Relaxed structures from a DFT study of tricarbonyl(2,3-dimethylbutadiene)ruthenium adsorbed on bare Mo(110)

They can include metastable forms and reference structures, such as a clean host or a free molecule. Learned potentials proposed many of the starting structures, and made any amorphous part.

A slab (C9H10Mo64O3Ru), relaxed in r2SCAN+rVV10 with the first 32 atoms held:
87
Lattice="10.8912 0 0 -3.6304 10.2683 0 0 0 28" pbc="T T F"
Mo 0.908 1.284 5
Mo 3.63 1.284 5
Mo 6.353 1.284 5
Mo 9.076 1.284 5
Mo 0 3.851 5
Mo 2.723 3.851 5
Mo 5.446 3.851 5
Mo 8.168 3.851 5
Mo -0.908 6.418 5
Mo 1.815 6.418 5
Mo 4.538 6.418 5
Mo 7.261 6.418 5
Mo -1.815 8.985 5
Mo 0.908 8.985 5
Mo 3.63 8.985 5
Mo 6.353 8.985 5
Mo 0 0 7.223
Mo 2.723 0 7.223
Mo 5.446 0 7.223
Mo 8.168 0 7.223
Mo -0.908 2.567 7.223
Mo 1.815 2.567 7.223
Mo 4.538 2.567 7.223
Mo 7.261 2.567 7.223
Mo -1.815 5.134 7.223
Mo 0.908 5.134 7.223
Mo 3.63 5.134 7.223
Mo 6.353 5.134 7.223
Mo -2.723 7.701 7.223
Mo 0 7.701 7.223
Mo 2.723 7.701 7.223
Mo 5.446 7.701 7.223
Mo 0.932 1.309 9.419
Mo 2.71 3.821 9.42
Mo 5.436 3.838 9.439
Mo -0.013 3.859 9.449
Mo 4.52 6.376 9.414
Mo -1.813 9.003 9.434
Mo 6.385 9.014 9.417
Mo 3.648 1.271 9.46
Mo 6.364 1.272 9.469
Mo 9.084 1.288 9.465
Mo 8.139 3.864 9.465
Mo -0.935 6.448 9.463
Mo 1.813 6.407 9.466
Mo 7.256 6.419 9.508
Mo 0.925 8.976 9.472
Mo 3.61 8.996 9.461
Mo 1.822 2.562 11.543
Mo 5.362 7.756 11.487
Mo 0.052 0.038 11.582
Mo -0.902 2.573 11.563
Mo 4.551 2.587 11.575
Mo 7.252 2.583 11.573
Mo -1.749 5.074 11.649
Mo 0.89 5.124 11.559
Mo 3.625 5.08 11.59
Mo -0.01 7.693 11.583
Mo 1.89 10.211 11.617
Mo -0.93 10.252 11.572
Mo 8.162 0.053 11.71
Mo 2.673 7.674 11.716
Mo 6.31 5.133 11.774
Mo -2.725 7.723 11.821
C 4.776 6.306 13.037
C 6.511 8.812 12.995
C 8.096 6.11 13.27
O 6.077 10.037 13.331
O 3.479 6.293 13.36
O 8.887 5.261 13.78
Ru 6.4 7.033 13.919
H 4.57 8.871 15.141
C 5.053 7.94 15.419
H 6.976 4.694 15.518
C 6.393 5.602 15.627
H 4.379 7.154 15.735
H 6.476 10.152 15.781
H 5.349 5.458 15.875
C 6.388 8.02 15.904
H -2.823 9.39 15.865
C 7.096 6.776 16.02
H -1.766 7.535 16.037
H -1.908 5.779 16.175
C 7.039 9.332 16.22
C -2.363 6.726 16.457
H 7.053 9.472 17.306
H -2.323 6.814 17.548

A slab (C9H10Mo64O3Ru), relaxed in r2SCAN+rVV10 with the first 32 atoms held:
87
Lattice="10.8912 0 0 -3.6304 10.2683 0 0 0 28" pbc="T T F"
Mo 0.908 1.284 5
Mo 3.63 1.284 5
Mo 6.353 1.284 5
Mo 9.076 1.284 5
Mo 0 3.851 5
Mo 2.723 3.851 5
Mo 5.446 3.851 5
Mo 8.168 3.851 5
Mo -0.908 6.418 5
Mo 1.815 6.418 5
Mo 4.538 6.418 5
Mo 7.261 6.418 5
Mo -1.815 8.985 5
Mo 0.908 8.985 5
Mo 3.63 8.985 5
Mo 6.353 8.985 5
Mo 0 0 7.223
Mo 2.723 0 7.223
Mo 5.446 0 7.223
Mo 8.168 0 7.223
Mo -0.908 2.567 7.223
Mo 1.815 2.567 7.223
Mo 4.538 2.567 7.223
Mo 7.261 2.567 7.223
Mo -1.815 5.134 7.223
Mo 0.908 5.134 7.223
Mo 3.63 5.134 7.223
Mo 6.353 5.134 7.223
Mo -2.723 7.701 7.223
Mo 0 7.701 7.223
Mo 2.723 7.701 7.223
Mo 5.446 7.701 7.223
Mo 0.883 1.258 9.419
Mo -0.003 3.833 9.435
Mo 2.691 3.821 9.417
Mo 4.556 6.459 9.414
Mo -1.802 8.976 9.449
Mo 3.64 8.997 9.439
Mo 6.366 9.014 9.42
Mo 3.622 1.28 9.465
Mo 6.342 1.295 9.469
Mo 9.058 1.296 9.46
Mo 5.466 3.839 9.461
Mo 8.151 3.86 9.472
Mo -0.88 6.387 9.463
Mo 1.82 6.416 9.508
Mo 7.263 6.428 9.466
Mo 0.937 8.972 9.465
Mo 10.884 0.005 11.543
Mo 3.714 5.079 11.487
Mo 1.764 2.529 11.582
Mo -0.886 2.584 11.572
Mo 7.186 2.625 11.617
Mo -1.805 5.142 11.583
Mo -2.705 7.712 11.559
Mo -0.067 7.761 11.649
Mo 5.451 7.756 11.59
Mo 4.526 10.248 11.575
Mo -0.913 10.263 11.563
Mo 1.825 10.253 11.572
Mo 4.544 2.515 11.71
Mo 6.404 5.161 11.717
Mo 0.91 5.113 11.823
Mo 2.766 7.703 11.773
C 2.561 4.026 12.996
C 4.304 6.525 13.035
O 2.996 2.801 13.332
C 0.981 6.729 13.271
O 5.6 6.542 13.361
O 0.191 7.58 13.779
Ru 2.677 5.806 13.918
H 4.486 3.952 15.146
C 4.017 4.891 15.42
H 2.14 8.165 15.504
C 2.71 7.249 15.617
H 4.701 5.669 15.731
H 2.551 2.704 15.778
H 0.976 3.496 15.894
C 2.681 4.834 15.909
H 3.758 7.38 15.856
H -0.051 5.37 16.045
C 1.993 6.088 16.021
C 2.011 3.533 16.232
H 0.126 7.12 16.193
C 0.565 6.164 16.466
H 2.014 3.388 17.317
H 0.529 6.069 17.557

A slab (C9H10Mo64O3Ru), relaxed in r2SCAN+rVV10 with the first 32 atoms held:
87
Lattice="10.8912 0 0 -3.6304 10.2683 0 0 0 28" pbc="T T F"
Mo 0.908 1.284 5
Mo 3.63 1.284 5
Mo 6.353 1.284 5
Mo 9.076 1.284 5
Mo 0 3.851 5
Mo 2.723 3.851 5
Mo 5.446 3.851 5
Mo 8.168 3.851 5
Mo -0.908 6.418 5
Mo 1.815 6.418 5
Mo 4.538 6.418 5
Mo 7.261 6.418 5
Mo -1.815 8.985 5
Mo 0.908 8.985 5
Mo 3.63 8.985 5
Mo 6.353 8.985 5
Mo 0 0 7.223
Mo 2.723 0 7.223
Mo 5.446 0 7.223
Mo 8.168 0 7.223
Mo -0.908 2.567 7.223
Mo 1.815 2.567 7.223
Mo 4.538 2.567 7.223
Mo 7.261 2.567 7.223
Mo -1.815 5.134 7.223
Mo 0.908 5.134 7.223
Mo 3.63 5.134 7.223
Mo 6.353 5.134 7.223
Mo -2.723 7.701 7.223
Mo 0 7.701 7.223
Mo 2.723 7.701 7.223
Mo 5.446 7.701 7.223
Mo 3.621 1.238 9.417
Mo 8.162 3.871 9.432
Mo 7.283 6.436 9.423
Mo -1.828 8.971 9.432
Mo 6.348 8.989 9.441
Mo 0.908 1.27 9.454
Mo 6.354 1.285 9.493
Mo 9.054 1.31 9.462
Mo -0.002 3.852 9.458
Mo 2.711 3.856 9.457
Mo 5.458 3.855 9.453
Mo -0.894 6.416 9.461
Mo 1.831 6.413 9.458
Mo 4.55 6.409 9.471
Mo 0.892 8.983 9.459
Mo 3.615 8.99 9.45
Mo 0.025 0.008 11.576
Mo 4.4 2.545 11.552
Mo 1.767 2.61 11.584
Mo 9.957 2.592 11.577
Mo 0.958 5.125 11.602
Mo 9.037 5.133 11.581
Mo 6.406 5.154 11.611
Mo 0.026 7.692 11.563
Mo 2.74 7.706 11.576
Mo 5.458 7.71 11.561
Mo 8.164 7.695 11.552
Mo 4.648 10.209 11.632
Mo 3.625 5.175 11.715
Mo -0.945 10.257 11.654
Mo 1.852 10.258 11.715
Mo 7.256 2.582 11.808
C 5.533 3.624 12.986
C 4.142 0.7 13.281
C 7.365 1.071 13.306
O 5.134 4.867 13.327
O 3.049 0.27 13.747
O 8.158 0.21 13.774
Ru 5.602 1.852 13.955
H 3.585 3.507 15.161
C 4.172 2.64 15.45
H 2.828 9.905 15.603
C 5.78 0.476 15.701
H 3.594 1.792 15.794
H 6.99 4.452 15.775
H 5.317 5.012 15.801
C 5.498 2.883 15.91
H 4.758 0.225 15.956
C 6.345 1.731 16.049
H 8.264 2.735 16.007
H 8.342 0.973 16.146
C 6.001 4.266 16.196
C 7.784 1.859 16.443
H 6.07 4.402 17.28
H 7.848 1.952 17.532

A slab (C9H10Mo64O3Ru), relaxed in r2SCAN+rVV10 with the first 32 atoms held:
87
Lattice="10.8912 0 0 -3.6304 10.2683 0 0 0 28" pbc="T T F"
Mo 0.908 1.284 5
Mo 3.63 1.284 5
Mo 6.353 1.284 5
Mo 9.076 1.284 5
Mo 0 3.851 5
Mo 2.723 3.851 5
Mo 5.446 3.851 5
Mo 8.168 3.851 5
Mo -0.908 6.418 5
Mo 1.815 6.418 5
Mo 4.538 6.418 5
Mo 7.261 6.418 5
Mo -1.815 8.985 5
Mo 0.908 8.985 5
Mo 3.63 8.985 5
Mo 6.353 8.985 5
Mo 0 0 7.223
Mo 2.723 0 7.223
Mo 5.446 0 7.223
Mo 8.168 0 7.223
Mo -0.908 2.567 7.223
Mo 1.815 2.567 7.223
Mo 4.538 2.567 7.223
Mo 7.261 2.567 7.223
Mo -1.815 5.134 7.223
Mo 0.908 5.134 7.223
Mo 3.63 5.134 7.223
Mo 6.353 5.134 7.223
Mo -2.723 7.701 7.223
Mo 0 7.701 7.223
Mo 2.723 7.701 7.223
Mo 5.446 7.701 7.223
Mo 0.924 1.329 9.425
Mo 2.744 3.867 9.442
Mo 8.19 3.865 9.425
Mo 4.522 6.388 9.429
Mo 0.891 8.974 9.422
Mo 3.598 8.956 9.408
Mo 6.336 8.96 9.428
Mo 3.653 1.273 9.479
Mo 6.363 1.26 9.456
Mo 9.099 1.298 9.476
Mo 5.471 3.835 9.477
Mo 0.016 3.865 9.452
Mo -0.926 6.442 9.462
Mo 1.797 6.412 9.453
Mo 7.246 6.43 9.488
Mo -1.835 9.001 9.495
Mo 2.711 7.692 11.547
Mo 1.855 2.627 11.63
Mo 4.512 2.582 11.575
Mo 0.88 5.144 11.576
Mo 6.355 5.084 11.587
Mo 3.646 5.155 11.563
Mo 9.041 5.157 11.575
Mo -0.033 7.702 11.593
Mo 5.385 7.681 11.636
Mo -0.811 10.207 11.598
Mo 4.526 10.152 11.566
Mo 0.125 0.181 11.681
Mo 7.306 2.551 11.677
Mo 9.938 2.656 11.698
Mo 8.131 7.665 11.708
Mo 1.855 10.25 11.748
C 6.037 9.45 12.962
C 1.24 1.046 13.07
C 6.995 1.065 13.151
O 6.496 8.243 13.355
O 5.934 0.576 13.722
Ru 9.001 0.992 13.68
O 1.856 1.73 13.881
H -1.208 3.855 14.299
C 9.774 2.847 14.694
H 7.416 4.011 14.824
H -0.107 2.58 14.982
C 8.636 2.348 15.394
H 6.489 2.65 15.472
C 9.848 0.253 15.56
H -0.06 0.709 15.609
C 7.421 3.207 15.564
H 6.202 9.453 15.74
C 8.671 0.987 15.857
H 6.547 0.658 16.139
C 7.506 0.341 16.541
H 3.941 9.526 16.451
H 7.443 3.667 16.557
H 7.529 0.588 17.608

A slab (C9H10Mo64O3Ru), relaxed in rev-vdW-DF2 with the first 32 atoms held:
87
Lattice="10.9054 0 0 -3.6351 10.2817 0 0 0 28.0364" pbc="T T F"
Mo 0.909 1.286 5.007
Mo 3.635 1.286 5.007
Mo 6.361 1.286 5.007
Mo 9.088 1.286 5.007
Mo 0 3.856 5.007
Mo 2.727 3.856 5.007
Mo 5.453 3.856 5.007
Mo 8.179 3.856 5.007
Mo -0.909 6.426 5.007
Mo 1.817 6.426 5.007
Mo 4.544 6.426 5.007
Mo 7.27 6.426 5.007
Mo -1.817 8.997 5.007
Mo 0.909 8.997 5.007
Mo 3.635 8.997 5.007
Mo 6.361 8.997 5.007
Mo 0 0 7.232
Mo 2.727 0 7.232
Mo 5.453 0 7.232
Mo 8.179 0 7.232
Mo -0.909 2.57 7.232
Mo 1.817 2.57 7.232
Mo 4.544 2.57 7.232
Mo 7.27 2.57 7.232
Mo -1.817 5.141 7.232
Mo 0.909 5.141 7.232
Mo 3.635 5.141 7.232
Mo 6.361 5.141 7.232
Mo -2.727 7.711 7.232
Mo 0 7.711 7.232
Mo 2.727 7.711 7.232
Mo 5.453 7.711 7.232
Mo 0.884 1.259 9.427
Mo -0.001 3.839 9.446
Mo 2.694 3.827 9.425
Mo 4.561 6.467 9.423
Mo 3.644 9.007 9.449
Mo 6.375 9.027 9.428
Mo 3.629 1.282 9.476
Mo 6.35 1.297 9.481
Mo 9.07 1.297 9.472
Mo 5.473 3.844 9.475
Mo 8.162 3.865 9.484
Mo -0.879 6.394 9.475
Mo 1.823 6.423 9.527
Mo 7.271 6.435 9.478
Mo -1.803 8.987 9.458
Mo 0.941 8.982 9.476
Mo 3.721 5.084 11.505
Mo 10.902 0.003 11.556
Mo 1.768 2.531 11.592
Mo -0.887 2.588 11.584
Mo 7.197 2.627 11.634
Mo -1.805 5.147 11.601
Mo -2.712 7.723 11.571
Mo 5.461 7.768 11.598
Mo -0.917 10.276 11.574
Mo 1.828 10.262 11.595
Mo 4.531 10.26 11.588
Mo 4.553 2.512 11.725
Mo 6.419 5.165 11.732
Mo -0.067 7.772 11.658
Mo 0.909 5.119 11.842
Mo 2.761 7.716 11.796
C 2.556 4.035 13.012
C 4.31 6.537 13.043
O 2.998 2.8 13.348
C 1 6.769 13.278
O 5.617 6.553 13.371
O 0.173 7.597 13.795
Ru 2.679 5.821 13.943
H 4.512 3.965 15.163
C 4.032 4.906 15.444
H 2.134 8.178 15.536
C 2.711 7.257 15.649
H 2.576 2.693 15.792
H 4.719 5.69 15.762
C 2.693 4.834 15.94
H 3.762 7.397 15.904
H 0.988 3.478 15.967
H -0.05 5.334 16.126
C 1.993 6.087 16.053
H 0.104 7.105 16.195
C 2.042 3.522 16.272
C 0.563 6.161 16.508
H 2.081 3.366 17.364
H 0.536 6.115 17.611

A slab (C9H10Mo64O3Ru), relaxed in vdW-DF2 with the first 32 atoms held:
87
Lattice="11.1831 0 0 -3.7277 10.5435 0 0 0 28.7504" pbc="T T F"
Mo 0.932 1.318 5.134
Mo 3.727 1.318 5.134
Mo 6.523 1.318 5.134
Mo 9.319 1.318 5.134
Mo 0 3.954 5.134
Mo 2.796 3.954 5.134
Mo 5.592 3.954 5.134
Mo 8.387 3.954 5.134
Mo -0.932 6.59 5.134
Mo 1.864 6.59 5.134
Mo 4.66 6.59 5.134
Mo 7.456 6.59 5.134
Mo -1.864 9.226 5.134
Mo 0.932 9.226 5.134
Mo 3.727 9.226 5.134
Mo 6.523 9.226 5.134
Mo 0 0 7.417
Mo 2.796 0 7.417
Mo 5.592 0 7.417
Mo 8.387 0 7.417
Mo -0.932 2.636 7.417
Mo 1.864 2.636 7.417
Mo 4.66 2.636 7.417
Mo 7.456 2.636 7.417
Mo -1.864 5.272 7.417
Mo 0.932 5.272 7.417
Mo 3.727 5.272 7.417
Mo 6.523 5.272 7.417
Mo -2.796 7.907 7.417
Mo 0 7.907 7.417
Mo 2.796 7.907 7.417
Mo 5.592 7.907 7.417
Mo 0.906 1.29 9.67
Mo 3.719 1.317 9.725
Mo 6.51 1.33 9.722
Mo 9.3 1.331 9.714
Mo 0 3.935 9.685
Mo 2.762 3.925 9.675
Mo 5.611 3.945 9.719
Mo 8.367 3.965 9.728
Mo -0.896 6.556 9.726
Mo 4.68 6.634 9.666
Mo 7.454 6.601 9.722
Mo -1.847 9.216 9.702
Mo 0.961 9.21 9.723
Mo 3.735 9.238 9.693
Mo 6.536 9.257 9.671
Mo 1.868 6.589 9.77
Mo 3.807 5.217 11.802
Mo 11.18 0.002 11.855
Mo -0.9 2.648 11.878
Mo 1.789 2.602 11.896
Mo 7.369 2.697 11.933
Mo -1.854 5.273 11.896
Mo -2.78 7.926 11.86
Mo 5.588 7.979 11.9
Mo -0.945 10.536 11.868
Mo 1.883 10.517 11.893
Mo 4.653 10.529 11.882
Mo 4.688 2.568 12.019
Mo 6.584 5.286 12.021
Mo -0.076 7.974 11.957
Mo 2.839 7.925 12.073
Mo 0.914 5.267 12.163
C 2.622 4.155 13.35
C 4.357 6.749 13.411
O 3.065 2.918 13.682
O 5.663 6.739 13.722
C 0.903 6.812 13.685
O 0.154 7.7 14.185
Ru 2.724 5.953 14.324
H 4.62 4.105 15.658
C 4.132 5.037 15.918
C 2.73 7.423 16.145
H 2.136 8.324 16.061
H 4.802 5.844 16.178
H 2.7 2.826 16.264
H 3.785 7.577 16.319
H 1.109 3.579 16.406
C 2.793 4.975 16.398
C 2.068 6.224 16.527
H 0.027 5.439 16.595
C 2.148 3.641 16.729
H 0.151 7.197 16.712
C 0.625 6.258 16.995
H 2.169 3.49 17.814
H 0.604 6.182 18.088

A slab (C9H10Mo64O3Ru), relaxed in rev-vdW-DF2 with the first 32 atoms held:
87
Lattice="10.9054 0 0 -3.6351 10.2817 0 0 0 28.0364" pbc="T T F"
Mo 0.909 1.286 5.007
Mo 3.635 1.286 5.007
Mo 6.361 1.286 5.007
Mo 9.088 1.286 5.007
Mo 0 3.856 5.007
Mo 2.727 3.856 5.007
Mo 5.453 3.856 5.007
Mo 8.179 3.856 5.007
Mo -0.909 6.426 5.007
Mo 1.817 6.426 5.007
Mo 4.544 6.426 5.007
Mo 7.27 6.426 5.007
Mo -1.817 8.997 5.007
Mo 0.909 8.997 5.007
Mo 3.635 8.997 5.007
Mo 6.361 8.997 5.007
Mo 0 0 7.232
Mo 2.727 0 7.232
Mo 5.453 0 7.232
Mo 8.179 0 7.232
Mo -0.909 2.57 7.232
Mo 1.817 2.57 7.232
Mo 4.544 2.57 7.232
Mo 7.27 2.57 7.232
Mo -1.817 5.141 7.232
Mo 0.909 5.141 7.232
Mo 3.635 5.141 7.232
Mo 6.361 5.141 7.232
Mo -2.727 7.711 7.232
Mo 0 7.711 7.232
Mo 2.727 7.711 7.232
Mo 5.453 7.711 7.232
Mo 0.927 1.335 9.432
Mo 8.198 3.868 9.438
Mo 4.527 6.396 9.437
Mo 0.893 8.988 9.434
Mo 3.603 8.966 9.417
Mo 6.346 8.973 9.442
Mo 3.659 1.273 9.487
Mo 6.375 1.258 9.47
Mo 9.112 1.299 9.491
Mo 5.48 3.838 9.487
Mo 0.014 3.873 9.461
Mo 2.746 3.871 9.451
Mo 1.799 6.421 9.464
Mo 7.254 6.439 9.5
Mo -0.93 6.452 9.473
Mo -1.841 9.014 9.508
Mo 1.856 2.635 11.638
Mo 4.519 2.589 11.582
Mo 6.362 5.083 11.602
Mo 0.877 5.155 11.59
Mo 3.646 5.161 11.576
Mo 9.049 5.163 11.595
Mo -0.031 7.706 11.609
Mo 2.711 7.701 11.563
Mo 5.386 7.675 11.648
Mo -0.805 10.217 11.612
Mo 4.544 10.157 11.579
Mo 0.138 0.198 11.695
Mo 7.308 2.549 11.696
Mo 9.948 2.667 11.706
Mo 8.137 7.678 11.722
Mo 1.856 10.266 11.761
C 6.068 9.461 12.966
C 1.292 1.034 13.089
C 7.021 1.038 13.17
O 6.521 8.24 13.359
Ru 9.031 0.996 13.697
O 5.964 0.537 13.75
O 1.882 1.719 13.926
H -1.199 3.873 14.312
C 9.804 2.858 14.712
H 7.426 4.012 14.847
H -0.08 2.597 14.998
C 8.668 2.353 15.42
H 6.509 2.649 15.54
C 9.901 0.26 15.577
H -0.017 0.724 15.629
C 7.449 3.213 15.603
H 6.26 9.465 15.757
C 8.714 0.987 15.885
H 6.585 0.635 16.186
H 4.001 9.519 16.502
C 7.559 0.33 16.585
H 7.491 3.692 16.596
H 7.586 0.586 17.658

A slab (C9H10Mo64O3Ru), relaxed in vdW-DF2 with the first 32 atoms held:
87
Lattice="11.1831 0 0 -3.7277 10.5435 0 0 0 28.7504" pbc="T T F"
Mo 0.932 1.318 5.134
Mo 3.727 1.318 5.134
Mo 6.523 1.318 5.134
Mo 9.319 1.318 5.134
Mo 0 3.954 5.134
Mo 2.796 3.954 5.134
Mo 5.592 3.954 5.134
Mo 8.387 3.954 5.134
Mo -0.932 6.59 5.134
Mo 1.864 6.59 5.134
Mo 4.66 6.59 5.134
Mo 7.456 6.59 5.134
Mo -1.864 9.226 5.134
Mo 0.932 9.226 5.134
Mo 3.727 9.226 5.134
Mo 6.523 9.226 5.134
Mo 0 0 7.417
Mo 2.796 0 7.417
Mo 5.592 0 7.417
Mo 8.387 0 7.417
Mo -0.932 2.636 7.417
Mo 1.864 2.636 7.417
Mo 4.66 2.636 7.417
Mo 7.456 2.636 7.417
Mo -1.864 5.272 7.417
Mo 0.932 5.272 7.417
Mo 3.727 5.272 7.417
Mo 6.523 5.272 7.417
Mo -2.796 7.907 7.417
Mo 0 7.907 7.417
Mo 2.796 7.907 7.417
Mo 5.592 7.907 7.417
Mo 0.926 1.337 9.705
Mo 3.759 1.3 9.729
Mo 6.522 1.31 9.708
Mo 9.342 1.333 9.732
Mo 0.005 3.967 9.69
Mo 2.803 3.953 9.708
Mo 5.606 3.954 9.734
Mo 8.409 3.973 9.684
Mo -0.927 6.594 9.699
Mo 1.862 6.581 9.71
Mo 4.663 6.578 9.695
Mo 7.439 6.602 9.734
Mo -1.886 9.248 9.734
Mo 0.924 9.216 9.668
Mo 3.706 9.195 9.675
Mo 6.499 9.229 9.716
Mo 4.623 10.526 11.835
Mo 1.848 2.66 11.875
Mo 4.604 2.697 11.897
Mo 0.922 5.254 11.889
Mo 3.737 5.272 11.903
Mo 6.528 5.276 11.903
Mo 9.323 5.253 11.89
Mo -2.739 7.861 11.875
Mo 0.012 7.894 11.877
Mo 2.778 7.904 11.853
Mo -0.874 10.542 11.877
Mo 5.611 0.001 12.027
Mo -0.935 2.655 11.988
Mo 7.446 2.664 11.987
Mo 5.576 7.934 12.033
Mo -3.697 10.542 12.142
C 7.086 1.194 13.542
C 5.856 9.786 13.619
C -2.556 10.093 13.781
O 6.041 0.636 14.07
Ru 9.094 1.15 14.103
O 5.761 8.627 14.147
O -2.086 9.91 14.848
H -0.157 3.544 14.94
H 9.115 4.838 15.295
C -0.616 2.655 15.351
H 7.538 4.059 15.47
H 0.075 1.885 15.66
C 9.255 2.751 15.853
C 8.552 4.099 15.869
C 9.254 0.322 16.269
C 8.571 1.557 16.323
H 6.517 2.317 16.316
H 10.325 0.237 16.396
H 4.972 9.961 16.484
H 6.687 0.641 16.836
C 7.154 1.625 16.865
H 8.487 4.457 16.902
H 7.187 1.954 17.91
